Relaxed point defects in SbSiTe3 (R-3)

Each is one defect in a periodic cell, named by the atoms that it adds and removes. Nearby atoms may have rearranged, and its site needn't be the most stable one. Unless it was free, the lattice is the bulk crystal's, which may come from another functional.

One Sb vacancy (Sb13Si14Te42), relaxed in r2SCAN+rVV10:
69
Lattice="3.6017 10.3972 -7.214 -7.2034 8.3177 7.214 10.8051 2.0794 7.214" pbc="T T T"
Si 3.6 10.398 -6.042
Te 1.245 6.258 -1.952
Te 8.364 10.428 -1.952
Te 1.193 14.508 -1.951
Te 4.742 8.364 -1.942
Te 1.266 10.425 -1.943
Te 4.79 12.404 -1.942
Si 3.656 6.261 -1.174
Si -0.01 12.418 -1.173
Si 7.154 12.514 -1.173
Sb 0 4.22 0.043
Sb 6.974 8.447 -0.018
Sb 0.224 8.451 -0.016
Sb 10.75 10.369 0.044
Sb 3.602 14.294 -0.015
Sb 0.051 16.604 0.044
Si 3.55 6.267 1.143
Si 7.202 12.419 1.144
Si 0.049 12.506 1.144
Te 5.958 6.298 1.934
Te 2.456 8.367 1.912
Te -1.129 10.406 1.936
Te 5.932 10.421 1.914
Te 2.414 12.403 1.913
Te 5.973 14.49 1.935
Te -1.193 2.08 1.98
Te 2.419 4.141 1.951
Te -1.186 6.263 1.981
Te 9.574 8.319 1.981
Te 13.201 10.406 1.979
Te 9.609 12.503 1.951
Te -1.227 14.549 1.951
Te 2.413 16.612 1.982
Te -1.208 18.709 1.98
Te 1.209 6.221 5.248
Te 8.412 10.415 5.248
Te 1.18 14.556 5.247
Te 8.406 2.067 5.271
Te 4.821 4.178 5.269
Te 8.414 6.283 5.264
Te -2.37 8.286 5.264
Te 4.797 8.321 5.278
Te -6.017 10.4 5.271
Te 1.204 10.4 5.278
Te -2.396 12.45 5.269
Te 4.801 12.473 5.278
Te 8.376 14.564 5.269
Te 4.756 16.624 5.264
Te 8.412 18.726 5.271
Si 0.028 8.291 6.062
Si 7.211 8.357 6.062
Si 3.562 14.545 6.062
Sb 7.203 4.162 7.226
Sb 3.549 6.217 7.19
Sb -3.602 10.395 7.225
Sb 3.6 10.397 7.233
Sb 7.245 12.443 7.192
Sb 0.006 12.532 7.192
Sb 7.2 16.636 7.223
Si -0.024 8.296 8.384
Si 7.234 8.31 8.384
Si 3.592 14.588 8.385
Te 6.004 6.243 9.171
Te 2.377 8.307 9.182
Te -1.2 10.394 9.171
Te 6.023 10.383 9.182
Te 2.401 12.503 9.182
Te 5.997 14.556 9.171
Si 3.6 10.398 13.282
